Relaxed structures from a DFT study of O at the coincidence interface of Mo(110) with Ru(0001)

They can include metastable forms and reference structures, such as a clean host or a free molecule. Learned potentials proposed many of the starting structures, and made any amorphous part.

A periodic cell (Mo90ORu64), relaxed in r2SCAN with the first 31 atoms held:
155
Lattice="-5.4571 -7.7175 0 11.8238 -2.5725 0 -0.0549 -0.0776 21.9907" pbc="T T T"
Ru -0.762 -8.306 18.39
Ru -5.352 -7.652 18.4
Ru 6.519 -7.525 18.443
Ru 1.784 -7.045 18.424
Ru 4.373 -6.079 18.427
Ru -0.421 -5.485 18.424
Ru 6.842 -4.699 18.4
Ru 9.372 -3.754 18.443
Ru 4.514 -3.25 18.439
Ru -0.374 -2.723 18.427
Ru 2.247 -1.646 18.439
Ru 4.053 -8.742 18.524
Ru -2.884 -6.584 18.488
Ru 9.046 -6.485 18.524
Ru 7.026 -2.016 18.488
Ru 2.083 -4.283 18.559
Mo -3.232 -7.916 20.695
Mo 2.267 -7.928 20.73
Mo 4.991 -7.882 20.741
Mo 7.729 -7.918 20.704
Mo -0.415 -7.815 20.73
Mo 1.317 -5.367 20.724
Mo 6.768 -5.431 20.709
Mo -1.415 -5.324 20.73
Mo 4.039 -5.251 20.724
Mo 9.545 -5.314 20.741
Mo 0.518 -2.761 20.724
Mo 5.887 -2.788 20.695
Mo 11.262 -2.821 20.709
Mo 3.181 -2.73 20.727
Mo 8.598 -2.744 20.704
Mo 1.384 -9.12 0.943
Mo 6.835 -9.127 0.944
Mo -2.26 -6.543 0.941
Mo 5.025 -3.969 0.943
Mo 7.742 -3.982 0.944
Mo 1.385 -1.392 0.945
Mo 4.118 -1.388 0.942
Mo 4.108 -9.126 0.951
Mo 5.927 -6.551 0.956
Mo 8.652 -6.55 0.95
Mo 0.477 -6.537 0.97
Mo 3.199 -6.539 0.955
Mo -0.431 -3.971 0.957
Mo 2.296 -3.965 0.962
Mo 10.472 -3.977 0.955
Mo -3.173 -7.833 3.169
Mo -0.445 -7.828 3.165
Mo 2.286 -7.838 3.166
Mo 5.008 -7.833 3.172
Mo 7.735 -7.835 3.168
Mo -1.36 -5.259 3.168
Mo 1.373 -5.258 3.171
Mo 4.104 -5.257 3.169
Mo 6.826 -5.263 3.163
Mo 9.556 -5.262 3.172
Mo 0.459 -2.68 3.166
Mo 3.196 -2.682 3.167
Mo 5.923 -2.686 3.168
Mo 8.646 -2.691 3.167
Mo 11.374 -2.69 3.164
Mo 1.364 -9.123 5.39
Mo 4.095 -9.123 5.396
Mo 6.823 -9.122 5.39
Mo 5.906 -6.552 5.403
Mo 8.635 -6.551 5.387
Mo -2.277 -6.546 5.39
Mo 0.453 -6.547 5.386
Mo 3.174 -6.548 5.381
Mo -0.453 -3.973 5.393
Mo 2.258 -3.958 5.372
Mo 5.004 -3.969 5.38
Mo 7.726 -3.98 5.4
Mo 10.455 -3.98 5.391
Mo 1.362 -1.4 5.388
Mo 4.093 -1.401 5.397
Mo 4.011 -5.207 7.516
Mo 5.005 -7.879 7.599
Mo -3.193 -7.839 7.616
Mo -0.46 -7.832 7.593
Mo 2.266 -7.84 7.612
Mo 7.725 -7.839 7.619
Mo -1.378 -5.253 7.604
Mo 1.35 -5.255 7.622
Mo 6.846 -5.271 7.607
Mo 9.543 -5.267 7.599
Mo 0.449 -2.691 7.614
Mo 3.178 -2.674 7.628
Mo 5.899 -2.689 7.63
Mo 8.624 -2.691 7.618
Mo 11.354 -2.7 7.608
O 4.632 -5.671 9.352
Mo 0.359 -6.568 9.807
Mo -2.344 -6.537 9.837
Mo 7.716 -4.001 9.837
Mo 10.354 -4.002 9.843
Mo 4.109 -1.273 9.847
Mo 6.828 -9.252 9.851
Mo 1.383 -9.198 9.854
Mo 4.11 -9.09 9.861
Mo 8.714 -6.524 9.856
Mo -0.398 -3.951 9.86
Mo 2.205 -3.963 9.904
Mo 1.343 -1.453 9.858
Mo 6.11 -6.826 10.029
Mo 2.999 -6.621 9.954
Mo 4.984 -3.804 9.967
Ru 8.111 -7.764 12.024
Ru 1.165 -5.595 12.04
Ru 8.646 -2.371 12.024
Ru 0.849 -8.287 12.123
Ru -3.831 -7.87 12.107
Ru -1.274 -6.813 12.131
Ru 6.216 -3.364 12.128
Ru 1.295 -2.898 12.148
Ru 5.676 -8.869 12.177
Ru 3.45 -7.334 12.215
Ru 8.403 -5.013 12.159
Ru 3.649 -4.593 12.151
Ru -1.231 -4.089 12.167
Ru 3.793 -1.94 12.159
Ru -0.774 -1.284 12.175
Ru 5.9 -6.023 12.265
Ru -0.713 -8.268 14.218
Ru 1.813 -7.073 14.238
Ru -2.921 -6.594 14.248
Ru -0.437 -5.486 14.23
Ru 9.356 -3.724 14.248
Ru 7.061 -2.058 14.247
Ru 4.084 -8.761 14.295
Ru -5.423 -7.693 14.259
Ru 6.584 -7.558 14.268
Ru 9.053 -6.476 14.285
Ru 4.307 -5.987 14.287
Ru 6.864 -4.791 14.288
Ru 2.052 -4.336 14.27
Ru 4.56 -3.279 14.266
Ru -0.264 -2.771 14.255
Ru 2.232 -1.627 14.254
Ru 5.658 -8.844 16.348
Ru 0.876 -8.359 16.332
Ru -3.819 -7.885 16.306
Ru -1.349 -6.787 16.326
Ru 1.149 -5.613 16.296
Ru -3.669 -5.188 16.328
Ru 3.625 -4.555 16.349
Ru 6.128 -3.334 16.31
Ru 1.315 -2.922 16.337
Ru 8.622 -2.305 16.328
Ru 3.817 -1.84 16.309
Ru -0.891 -1.273 16.339
Ru 3.375 -7.292 16.355
Ru 5.923 -6.091 16.351
Ru 8.439 -5.018 16.35
Ru -1.17 -4.074 16.351

A periodic cell (Mo90ORu64), relaxed in r2SCAN with the first 31 atoms held:
155
Lattice="-5.4571 -7.7175 0 11.8238 -2.5725 0 -0.0549 -0.0776 21.9907" pbc="T T T"
Ru -0.762 -8.306 18.39
Ru -5.352 -7.652 18.4
Ru 6.519 -7.525 18.443
Ru 1.784 -7.045 18.424
Ru 4.373 -6.079 18.427
Ru -0.421 -5.485 18.424
Ru 6.842 -4.699 18.4
Ru 9.372 -3.754 18.443
Ru 4.514 -3.25 18.439
Ru -0.374 -2.723 18.427
Ru 2.247 -1.646 18.439
Ru 4.053 -8.742 18.524
Ru -2.884 -6.584 18.488
Ru 9.046 -6.485 18.524
Ru 7.026 -2.016 18.488
Ru 2.083 -4.283 18.559
Mo -3.232 -7.916 20.695
Mo 2.267 -7.928 20.73
Mo 4.991 -7.882 20.741
Mo 7.729 -7.918 20.704
Mo -0.415 -7.815 20.73
Mo 1.317 -5.367 20.724
Mo 6.768 -5.431 20.709
Mo -1.415 -5.324 20.73
Mo 4.039 -5.251 20.724
Mo 9.545 -5.314 20.741
Mo 0.518 -2.761 20.724
Mo 5.887 -2.788 20.695
Mo 11.262 -2.821 20.709
Mo 3.181 -2.73 20.727
Mo 8.598 -2.744 20.704
Mo 1.39 -9.127 0.941
Mo 6.842 -9.134 0.945
Mo -2.253 -6.551 0.94
Mo 5.032 -3.976 0.945
Mo 7.748 -3.987 0.945
Mo 1.391 -1.399 0.946
Mo 4.126 -1.395 0.944
Mo 4.114 -9.132 0.951
Mo 5.935 -6.558 0.958
Mo 8.658 -6.557 0.951
Mo 0.485 -6.545 0.973
Mo 3.207 -6.545 0.956
Mo -0.424 -3.977 0.955
Mo 2.302 -3.972 0.962
Mo 10.479 -3.983 0.957
Mo -3.16 -7.847 3.172
Mo -0.431 -7.839 3.168
Mo 2.296 -7.847 3.17
Mo 5.022 -7.847 3.171
Mo 7.748 -7.849 3.169
Mo -1.347 -5.271 3.17
Mo 1.385 -5.272 3.173
Mo 4.115 -5.27 3.171
Mo 6.838 -5.275 3.163
Mo 9.569 -5.275 3.172
Mo 0.477 -2.697 3.171
Mo 3.208 -2.694 3.168
Mo 5.93 -2.698 3.171
Mo 8.658 -2.703 3.169
Mo 11.387 -2.705 3.163
Mo 1.385 -9.139 5.39
Mo 4.111 -9.142 5.388
Mo 6.84 -9.146 5.395
Mo -2.26 -6.561 5.39
Mo 0.471 -6.565 5.39
Mo 3.202 -6.567 5.395
Mo 5.923 -6.569 5.394
Mo 8.652 -6.565 5.388
Mo -0.44 -3.992 5.395
Mo 2.291 -3.992 5.383
Mo 5.02 -3.993 5.391
Mo 7.74 -3.993 5.395
Mo 10.474 -4 5.394
Mo 1.38 -1.419 5.391
Mo 4.115 -1.413 5.391
Mo -0.441 -7.856 7.597
Mo 2.298 -7.864 7.615
Mo 5.019 -7.872 7.606
Mo 7.737 -7.859 7.609
Mo -3.167 -7.841 7.62
Mo -1.362 -5.279 7.615
Mo 1.379 -5.282 7.598
Mo 4.108 -5.304 7.614
Mo 6.827 -5.296 7.611
Mo 9.546 -5.287 7.604
Mo 0.448 -2.717 7.616
Mo 3.205 -2.701 7.573
Mo 5.943 -2.702 7.622
Mo 8.656 -2.717 7.609
Mo 11.373 -2.723 7.612
O 3.243 -2.655 9.6
Mo 6.815 -9.205 9.844
Mo 5.94 -6.672 9.841
Mo 0.453 -6.592 9.811
Mo 8.654 -6.535 9.849
Mo 5 -4.04 9.842
Mo 7.695 -4.038 9.843
Mo 10.376 -4.021 9.842
Mo 1.337 -1.457 9.839
Mo 1.451 -9.217 9.856
Mo 4.138 -9.126 9.851
Mo 3.22 -6.571 9.862
Mo -2.355 -6.531 9.855
Mo 2.117 -4.228 9.908
Mo -0.455 -3.981 9.862
Mo 4.34 -1.104 10.052
Ru 8.083 -7.766 12.028
Ru 8.624 -2.36 12.028
Ru 0.833 -8.308 12.147
Ru -3.846 -7.87 12.098
Ru -1.296 -6.803 12.147
Ru 1.145 -5.606 12.061
Ru 3.646 -4.58 12.135
Ru 6.134 -3.347 12.095
Ru 1.279 -2.906 12.135
Ru 5.66 -8.854 12.158
Ru 3.41 -7.347 12.175
Ru 5.863 -5.982 12.178
Ru 8.4 -5.007 12.159
Ru -1.252 -4.047 12.174
Ru -0.785 -1.281 12.182
Ru 3.815 -1.828 12.321
Ru 6.565 -7.537 14.241
Ru 1.811 -7.065 14.237
Ru -2.94 -6.579 14.246
Ru -0.451 -5.466 14.235
Ru 9.342 -3.714 14.242
Ru 7.049 -2.066 14.246
Ru 6.387 -10.249 14.254
Ru 4.07 -8.741 14.287
Ru -0.703 -8.223 14.277
Ru 9.039 -6.468 14.286
Ru 4.3 -5.987 14.256
Ru 6.846 -4.788 14.253
Ru 2.052 -4.327 14.268
Ru 4.56 -3.29 14.274
Ru -0.263 -2.759 14.257
Ru 2.19 -1.615 14.274
Ru 5.651 -8.835 16.342
Ru 0.884 -8.357 16.335
Ru -3.831 -7.872 16.31
Ru 8.139 -7.751 16.324
Ru -1.361 -6.771 16.334
Ru 5.918 -6.084 16.336
Ru 1.145 -5.608 16.297
Ru 8.425 -5.009 16.343
Ru 3.622 -4.56 16.343
Ru 10.927 -3.838 16.336
Ru 6.127 -3.339 16.308
Ru 1.308 -2.924 16.343
Ru 8.617 -2.3 16.325
Ru 3.811 -1.838 16.313
Ru 3.374 -7.284 16.352
Ru -1.179 -4.064 16.351

A slab (Mo90ORu64), relaxed in r2SCAN with the first 31 atoms held:
155
Lattice="-5.4571 -7.7175 0 11.8238 -2.5725 0 0 0 32.57" pbc="T T F"
Ru -0.761 -8.306 12.695
Ru -5.352 -7.652 12.705
Ru 6.519 -7.525 12.748
Ru 1.785 -7.045 12.729
Ru 4.373 -6.079 12.733
Ru -0.421 -5.485 12.729
Ru 6.843 -4.699 12.705
Ru 9.372 -3.754 12.748
Ru 4.515 -3.25 12.744
Ru -0.373 -2.723 12.733
Ru 2.247 -1.647 12.744
Ru 4.053 -8.742 12.829
Ru -2.884 -6.584 12.793
Ru 9.047 -6.485 12.829
Ru 7.027 -2.016 12.793
Ru 2.083 -4.283 12.865
Mo -3.232 -7.916 15
Mo 2.268 -7.928 15.035
Mo 4.991 -7.882 15.046
Mo 7.729 -7.918 15.009
Mo -0.414 -7.815 15.035
Mo 1.317 -5.367 15.029
Mo 6.769 -5.432 15.014
Mo -1.415 -5.324 15.035
Mo 4.04 -5.251 15.029
Mo 9.545 -5.314 15.046
Mo 0.519 -2.761 15.029
Mo 5.887 -2.788 15
Mo 11.263 -2.821 15.014
Mo 3.182 -2.73 15.032
Mo 8.598 -2.745 15.009
Ru 5.663 -8.872 6.51
Ru 0.883 -8.382 6.509
Ru -3.888 -7.896 6.503
Ru 8.157 -7.74 6.501
Ru 3.387 -7.263 6.51
Ru -1.379 -6.783 6.509
Ru 5.892 -6.131 6.517
Ru 1.119 -5.648 6.506
Ru 8.392 -5.01 6.511
Ru 3.621 -4.539 6.5
Ru -1.158 -4.05 6.509
Ru 10.896 -3.881 6.516
Ru 6.125 -3.402 6.503
Ru 1.332 -2.921 6.5
Ru 8.626 -2.282 6.501
Ru 3.841 -1.799 6.5
Ru 4.069 -8.708 8.543
Ru -0.704 -8.227 8.517
Ru 6.581 -7.569 8.536
Ru 1.802 -7.083 8.524
Ru -2.963 -6.595 8.529
Ru 4.302 -5.974 8.529
Ru -0.46 -5.483 8.524
Ru 6.815 -4.826 8.519
Ru 2.04 -4.348 8.53
Ru -2.748 -3.888 8.544
Ru 9.312 -3.712 8.536
Ru 4.53 -3.247 8.519
Ru -0.248 -2.757 8.528
Ru 7.045 -2.096 8.53
Ru 2.246 -1.632 8.518
Ru -0.004 -0.005 8.518
Ru 5.652 -8.851 10.637
Ru 0.876 -8.368 10.633
Ru -3.839 -7.895 10.604
Ru 8.15 -7.75 10.628
Ru 3.374 -7.274 10.642
Ru -1.365 -6.782 10.634
Ru 5.911 -6.1 10.631
Ru 1.142 -5.616 10.607
Ru 8.411 -5.015 10.636
Ru 3.626 -4.55 10.639
Ru -1.166 -4.063 10.642
Ru 6.11 -3.355 10.604
Ru 1.317 -2.92 10.638
Ru 8.619 -2.291 10.628
Ru 3.819 -1.828 10.597
Ru -0.904 -1.281 10.632
Mo 6.791 -9.203 17.245
Mo -2.301 -6.621 17.243
Mo 7.701 -4.056 17.244
Mo 4.982 -4.046 17.247
Mo 1.342 -1.471 17.249
Mo 4.075 -1.466 17.244
Mo 6.799 -1.48 17.247
Mo 4.066 -9.2 17.252
Mo 0.434 -6.618 17.275
Mo 3.157 -6.614 17.261
Mo 5.886 -6.626 17.254
Mo 8.61 -6.625 17.256
Mo 10.43 -4.052 17.255
Mo -0.471 -4.049 17.258
Mo 2.252 -4.043 17.26
Mo -3.209 -7.907 19.471
Mo -0.477 -7.904 19.472
Mo 2.254 -7.912 19.476
Mo 4.977 -7.909 19.476
Mo 7.706 -7.912 19.468
Mo -1.393 -5.334 19.473
Mo 1.339 -5.337 19.482
Mo 4.068 -5.335 19.47
Mo 6.792 -5.338 19.471
Mo 9.527 -5.335 19.472
Mo 0.43 -2.761 19.47
Mo 3.164 -2.76 19.474
Mo 5.889 -2.761 19.473
Mo 8.614 -2.765 19.472
Mo 11.34 -2.766 19.468
Mo 4.067 -9.192 21.71
Mo 6.796 -9.194 21.702
Mo -2.296 -6.625 21.7
Mo 0.436 -6.626 21.708
Mo 3.16 -6.621 21.708
Mo 5.889 -6.623 21.698
Mo 8.612 -6.62 21.698
Mo 7.71 -4.052 21.699
Mo 10.433 -4.05 21.701
Mo -0.477 -4.05 21.703
Mo 2.248 -4.047 21.697
Mo 4.976 -4.048 21.71
Mo 1.343 -1.477 21.696
Mo 4.065 -1.475 21.7
Mo 6.795 -1.481 21.703
Mo -3.21 -7.904 23.939
Mo 7.711 -7.907 23.94
Mo -1.392 -5.334 23.924
Mo 4.08 -5.336 23.93
Mo 6.799 -5.337 23.949
Mo 9.526 -5.34 23.941
Mo 0.427 -2.764 23.938
Mo 3.16 -2.765 23.949
Mo 5.895 -2.775 23.929
Mo 11.352 -2.767 23.933
Mo -0.47 -7.92 23.96
Mo 2.254 -7.912 23.965
Mo 4.98 -7.902 23.956
Mo 1.353 -5.34 23.963
Mo 8.608 -2.766 23.958
Mo 2.264 -4.052 26.047
Mo 4.074 -1.492 26.043
Mo 4.174 -9.275 26.055
Mo 6.816 -9.203 26.081
Mo -2.302 -6.615 26.071
Mo 0.359 -6.569 26.105
Mo 5.87 -6.619 26.067
Mo 8.641 -6.638 26.067
Mo -0.483 -4.053 26.069
Mo 4.992 -4.059 26.066
Mo 10.451 -4.06 26.082
Mo 7.691 -4.031 26.069
Mo 1.32 -1.464 26.067
Mo 1.355 -9.194 26.158
Mo 3.163 -6.635 26.158
O 1.731 -7.545 27.28

A slab (Mo90ORu64), relaxed in r2SCAN with the first 31 atoms held:
155
Lattice="-5.4571 -7.7175 0 11.8238 -2.5725 0 0 0 32.57" pbc="T T F"
Ru -0.761 -8.306 12.695
Ru -5.352 -7.652 12.705
Ru 6.519 -7.525 12.748
Ru 1.785 -7.045 12.729
Ru 4.373 -6.079 12.733
Ru -0.421 -5.485 12.729
Ru 6.843 -4.699 12.705
Ru 9.372 -3.754 12.748
Ru 4.515 -3.25 12.744
Ru -0.373 -2.723 12.733
Ru 2.247 -1.647 12.744
Ru 4.053 -8.742 12.829
Ru -2.884 -6.584 12.793
Ru 9.047 -6.485 12.829
Ru 7.027 -2.016 12.793
Ru 2.083 -4.283 12.865
Mo -3.232 -7.916 15
Mo 2.268 -7.928 15.035
Mo 4.991 -7.882 15.046
Mo 7.729 -7.918 15.009
Mo -0.414 -7.815 15.035
Mo 1.317 -5.367 15.029
Mo 6.769 -5.432 15.014
Mo -1.415 -5.324 15.035
Mo 4.04 -5.251 15.029
Mo 9.545 -5.314 15.046
Mo 0.519 -2.761 15.029
Mo 5.887 -2.788 15
Mo 11.263 -2.821 15.014
Mo 3.182 -2.73 15.032
Mo 8.598 -2.745 15.009
Ru 5.663 -8.872 6.51
Ru 0.883 -8.382 6.509
Ru -3.888 -7.896 6.503
Ru 8.158 -7.74 6.501
Ru 3.388 -7.262 6.51
Ru -1.379 -6.782 6.509
Ru 5.892 -6.131 6.517
Ru 1.119 -5.647 6.506
Ru 8.392 -5.009 6.511
Ru 3.622 -4.539 6.5
Ru -1.158 -4.05 6.509
Ru 10.896 -3.88 6.517
Ru 6.125 -3.402 6.503
Ru 1.332 -2.921 6.5
Ru 8.626 -2.281 6.501
Ru 3.842 -1.798 6.5
Ru 4.069 -8.708 8.544
Ru -0.704 -8.227 8.517
Ru 6.582 -7.569 8.536
Ru 1.802 -7.083 8.524
Ru -2.963 -6.595 8.53
Ru 4.302 -5.974 8.529
Ru -0.46 -5.483 8.524
Ru 6.815 -4.826 8.519
Ru 2.04 -4.348 8.531
Ru -2.748 -3.888 8.544
Ru 9.312 -3.712 8.536
Ru 4.53 -3.246 8.519
Ru -0.248 -2.757 8.528
Ru 7.045 -2.096 8.53
Ru 2.246 -1.632 8.518
Ru -0.004 -0.004 8.519
Ru 5.651 -8.851 10.637
Ru 0.877 -8.367 10.634
Ru -3.839 -7.896 10.604
Ru 8.15 -7.75 10.628
Ru 3.374 -7.274 10.642
Ru -1.365 -6.782 10.634
Ru 5.911 -6.1 10.632
Ru 1.142 -5.616 10.607
Ru 8.411 -5.015 10.637
Ru 3.626 -4.55 10.639
Ru -1.166 -4.063 10.642
Ru 6.11 -3.355 10.604
Ru 1.317 -2.92 10.638
Ru 8.619 -2.291 10.628
Ru 3.819 -1.828 10.597
Ru -0.905 -1.281 10.632
Mo 1.344 -9.196 17.243
Mo 6.793 -9.202 17.245
Mo -2.3 -6.619 17.241
Mo 7.702 -4.056 17.246
Mo 4.985 -4.045 17.247
Mo 1.343 -1.468 17.245
Mo 4.076 -1.464 17.247
Mo 4.067 -9.199 17.251
Mo 0.435 -6.615 17.274
Mo 3.159 -6.613 17.259
Mo 5.888 -6.625 17.254
Mo 8.612 -6.624 17.257
Mo 10.433 -4.051 17.259
Mo -0.471 -4.046 17.257
Mo 2.253 -4.04 17.262
Mo -3.208 -7.903 19.477
Mo -0.474 -7.903 19.466
Mo 2.254 -7.908 19.471
Mo 4.983 -7.906 19.475
Mo 7.71 -7.906 19.469
Mo -1.389 -5.33 19.474
Mo 1.342 -5.332 19.479
Mo 4.072 -5.329 19.468
Mo 6.799 -5.336 19.472
Mo 9.53 -5.333 19.477
Mo 0.435 -2.759 19.474
Mo 3.165 -2.756 19.469
Mo 5.892 -2.762 19.474
Mo 8.615 -2.763 19.472
Mo 11.343 -2.765 19.467
Mo 1.345 -9.191 21.698
Mo 4.072 -9.189 21.697
Mo 6.796 -9.187 21.712
Mo -2.29 -6.622 21.697
Mo 0.432 -6.617 21.701
Mo 3.167 -6.62 21.701
Mo 5.888 -6.616 21.695
Mo 8.619 -6.62 21.705
Mo -0.478 -4.042 21.712
Mo 2.254 -4.044 21.701
Mo 4.985 -4.046 21.699
Mo 7.718 -4.049 21.709
Mo 10.44 -4.044 21.703
Mo 1.345 -1.471 21.698
Mo 4.07 -1.472 21.701
Mo -3.201 -7.904 23.948
Mo -0.473 -7.908 23.941
Mo 2.251 -7.904 23.936
Mo 7.719 -7.914 23.928
Mo 1.352 -5.334 23.933
Mo 4.072 -5.327 23.939
Mo 3.168 -2.757 23.94
Mo 5.89 -2.756 23.923
Mo 11.362 -2.759 23.931
Mo 4.984 -7.906 23.951
Mo -1.392 -5.333 23.958
Mo 6.811 -5.34 23.96
Mo 9.535 -5.334 23.965
Mo 0.437 -2.751 23.955
Mo 8.632 -2.763 23.96
Mo 4.091 -9.187 26.046
Mo 5.898 -6.632 26.044
Mo 1.341 -9.192 26.069
Mo 6.817 -9.198 26.066
Mo -2.308 -6.597 26.069
Mo 0.453 -6.626 26.082
Mo 3.144 -6.603 26.066
Mo -0.369 -4.124 26.053
Mo 2.273 -4.055 26.081
Mo 4.98 -4.037 26.071
Mo 7.641 -3.993 26.102
Mo 1.329 -1.468 26.067
Mo 4.098 -1.488 26.064
Mo 8.637 -6.614 26.158
Mo 10.444 -4.057 26.157
O 9.013 -4.965 27.281

A slab (Mo90ORu64), relaxed in r2SCAN with the first 31 atoms held:
155
Lattice="-5.4571 -7.7175 0 11.8238 -2.5725 0 0 0 32.57" pbc="T T F"
Ru -0.761 -8.306 12.695
Ru -5.352 -7.652 12.705
Ru 6.519 -7.525 12.748
Ru 1.785 -7.045 12.729
Ru 4.373 -6.079 12.733
Ru -0.421 -5.485 12.729
Ru 6.843 -4.699 12.705
Ru 9.372 -3.754 12.748
Ru 4.515 -3.25 12.744
Ru -0.373 -2.723 12.733
Ru 2.247 -1.647 12.744
Ru 4.053 -8.742 12.829
Ru -2.884 -6.584 12.793
Ru 9.047 -6.485 12.829
Ru 7.027 -2.016 12.793
Ru 2.083 -4.283 12.865
Mo -3.232 -7.916 15
Mo 2.268 -7.928 15.035
Mo 4.991 -7.882 15.046
Mo 7.729 -7.918 15.009
Mo -0.414 -7.815 15.035
Mo 1.317 -5.367 15.029
Mo 6.769 -5.432 15.014
Mo -1.415 -5.324 15.035
Mo 4.04 -5.251 15.029
Mo 9.545 -5.314 15.046
Mo 0.519 -2.761 15.029
Mo 5.887 -2.788 15
Mo 11.263 -2.821 15.014
Mo 3.182 -2.73 15.032
Mo 8.598 -2.745 15.009
O -2.965 -6.601 5.416
Ru -3.946 -7.981 6.441
Ru 8.113 -7.635 6.438
Ru -1.268 -6.788 6.442
Ru 5.571 -8.851 6.521
Ru 0.868 -8.36 6.502
Ru 3.393 -7.278 6.514
Ru 5.92 -6.14 6.51
Ru 1.095 -5.665 6.502
Ru 8.389 -5.041 6.507
Ru 3.619 -4.521 6.503
Ru -1.117 -3.989 6.52
Ru 6.106 -3.403 6.507
Ru 1.338 -2.9 6.496
Ru 8.639 -2.274 6.505
Ru 3.89 -1.876 6.51
Ru -0.915 -1.293 6.511
Ru -0.7 -8.22 8.508
Ru 6.585 -7.565 8.526
Ru 1.804 -7.083 8.529
Ru 9.07 -6.464 8.53
Ru 4.303 -5.971 8.526
Ru -0.462 -5.49 8.51
Ru 6.815 -4.825 8.525
Ru 2.037 -4.348 8.533
Ru 9.312 -3.713 8.538
Ru 4.534 -3.26 8.531
Ru -0.241 -2.745 8.539
Ru 7.045 -2.094 8.529
Ru 2.244 -1.624 8.505
Ru 0.001 -0.005 8.507
Ru 4.055 -8.708 8.554
Ru -2.962 -6.596 8.564
Ru 5.652 -8.852 10.648
Ru 0.873 -8.368 10.632
Ru -3.841 -7.896 10.6
Ru 8.149 -7.746 10.624
Ru 3.371 -7.272 10.646
Ru -1.361 -6.78 10.63
Ru 5.911 -6.103 10.629
Ru 1.135 -5.613 10.602
Ru 8.415 -5.018 10.633
Ru 3.627 -4.555 10.643
Ru 6.112 -3.355 10.608
Ru 1.32 -2.914 10.637
Ru 8.615 -2.291 10.633
Ru 3.813 -1.827 10.607
Ru -0.902 -1.275 10.633
Ru -1.167 -4.065 10.652
Mo 6.792 -9.203 17.246
Mo -2.302 -6.619 17.243
Mo 7.7 -4.056 17.245
Mo 4.982 -4.045 17.247
Mo 1.342 -1.469 17.248
Mo 4.075 -1.464 17.246
Mo 6.799 -1.479 17.244
Mo 4.066 -9.2 17.253
Mo 0.434 -6.616 17.276
Mo 3.157 -6.614 17.258
Mo 5.887 -6.626 17.256
Mo 8.611 -6.625 17.254
Mo 10.432 -4.052 17.256
Mo -0.472 -4.047 17.258
Mo 2.253 -4.042 17.262
Mo -3.208 -7.907 19.475
Mo -0.478 -7.904 19.468
Mo 2.253 -7.91 19.474
Mo 4.978 -7.907 19.474
Mo 7.706 -7.911 19.471
Mo -1.393 -5.332 19.473
Mo 1.34 -5.335 19.479
Mo 4.07 -5.332 19.471
Mo 6.795 -5.338 19.469
Mo 9.526 -5.334 19.474
Mo 0.432 -2.76 19.473
Mo 3.162 -2.758 19.472
Mo 5.888 -2.762 19.474
Mo 8.613 -2.764 19.47
Mo 11.341 -2.765 19.468
Mo 1.338 -9.194 21.7
Mo 4.07 -9.194 21.703
Mo 6.796 -9.193 21.703
Mo -2.297 -6.623 21.701
Mo 0.43 -6.621 21.702
Mo 3.159 -6.621 21.706
Mo 5.886 -6.621 21.701
Mo 8.614 -6.62 21.703
Mo -0.479 -4.048 21.706
Mo 2.25 -4.048 21.703
Mo 4.98 -4.048 21.701
Mo 7.707 -4.048 21.703
Mo 10.435 -4.049 21.702
Mo 1.339 -1.473 21.701
Mo 4.068 -1.476 21.706
Mo -3.208 -7.907 23.946
Mo -0.48 -7.908 23.946
Mo 2.249 -7.907 23.945
Mo 4.978 -7.909 23.946
Mo 7.706 -7.907 23.944
Mo -1.389 -5.335 23.946
Mo 1.34 -5.333 23.947
Mo 4.068 -5.335 23.946
Mo 6.797 -5.334 23.946
Mo 9.525 -5.335 23.946
Mo 0.43 -2.763 23.946
Mo 3.159 -2.762 23.943
Mo 5.888 -2.762 23.946
Mo 8.615 -2.762 23.944
Mo 11.345 -2.761 23.946
Mo 1.34 -9.193 26.068
Mo 4.069 -9.192 26.07
Mo 6.796 -9.193 26.068
Mo -2.299 -6.62 26.067
Mo 0.431 -6.621 26.07
Mo 3.159 -6.621 26.067
Mo 5.889 -6.621 26.069
Mo 8.617 -6.62 26.07
Mo 2.248 -4.05 26.07
Mo -0.479 -4.048 26.068
Mo 4.976 -4.048 26.068
Mo 7.707 -4.049 26.068
Mo 10.434 -4.048 26.068
Mo 1.341 -1.477 26.068
Mo 4.069 -1.475 26.068
